TlLiZnS2 (I-4m2)

TlLiZnS2 was built from RbLiCdS2 (I-4m2; itself a constructed crystal) by replacing Cd by Zn, then replacing Rb by Tl.

The geometry is from PBEsol (VASP, 520 eV cutoff) under symmetry constraints. Values from the hybrid HSE06 (VASP), the machine-learned potential PET-MAD-S 1.6 and r2SCAN (GPAW) follow a separate relaxation.

Computing times, on virtual CPUs of a shared AMD EPYC server
Method | k-points | One run
PBEsol (VASP) | 6×6×6 | not given
r2SCAN (GPAW) | 6×6×6 | 2.7 min on 4 CPUs
SCAN+rVV10 (VASP) | 6×6×6 | not given
PBEsol0 (VASP) | 4×4×4 | not given
HSE06 (VASP) | 4×4×4 | not given
PET-MAD-S 1.6 | n/a | under 1 s on 1 CPU
One run is the wall time to compute the 5-atom cell from scratch, at fixed geometry with those k-points, plus any analysis of its bands, orbitals and charges, which differs between methods. Semilocal runs correct the energies, forces and stresses of HSE06 (VASP) for a coarse k-mesh, and a single run's time leaves them out.

Spin-orbit coupling is left out of the properties listed below, though the crystal holds Tl. The formation energy's elemental references include the S8 molecule. The HSE06 k-mesh is coarse, which can put its gap about 0.05 eV off.

The crystal is tetragonal, I-4m2 (No. 119), with a = 3.906 Å, c = 12.999 Å. Its sites are Li 2d (1/2, 0, 1/4); S 4e (0, 0, 0.3539); Tl 2a (0, 0, 0); Zn 2c (0, 1/2, 1/4).

At 0 K, PBEsol finds a vibration that is very soft or unstable, though PBEsol in the program ABINIT finds no imaginary vibration at the zone centre.

Property | PBEsol | HSE06 | PET-MAD-S 1.6 | r2SCAN
Band gap (eV) | 1.76 | 2.59 | n/a | 2.16
Formation energy (eV/atom) | −0.790 | −0.882 | −0.983 | −0.946
Volume per atom (Å³) | 19.83 | 21.03 | 20.82 | 20.66
Bulk modulus (GPa) | 41 | n/a | n/a | 39
Harmonic-mean electron mass (m_e) | 0.281 | 0.285 | n/a | 0.291
Harmonic-mean hole mass (m_e) | 0.50 | 0.44 | n/a | 0.46
Mean electronic permittivity | 7.50 | n/a | n/a | n/a
Shear modulus (GPa) | 17 | n/a | n/a | 14
Debye temperature from elasticity (K) | 215 | n/a | n/a | 197
Highest TO phonon at Γ (cm⁻¹) | 434 | n/a | 427 | 436

In PBEsol the gap is direct; the valence edge is mainly S p and Tl s; the conduction edge is mainly Tl p, S s and Zn s.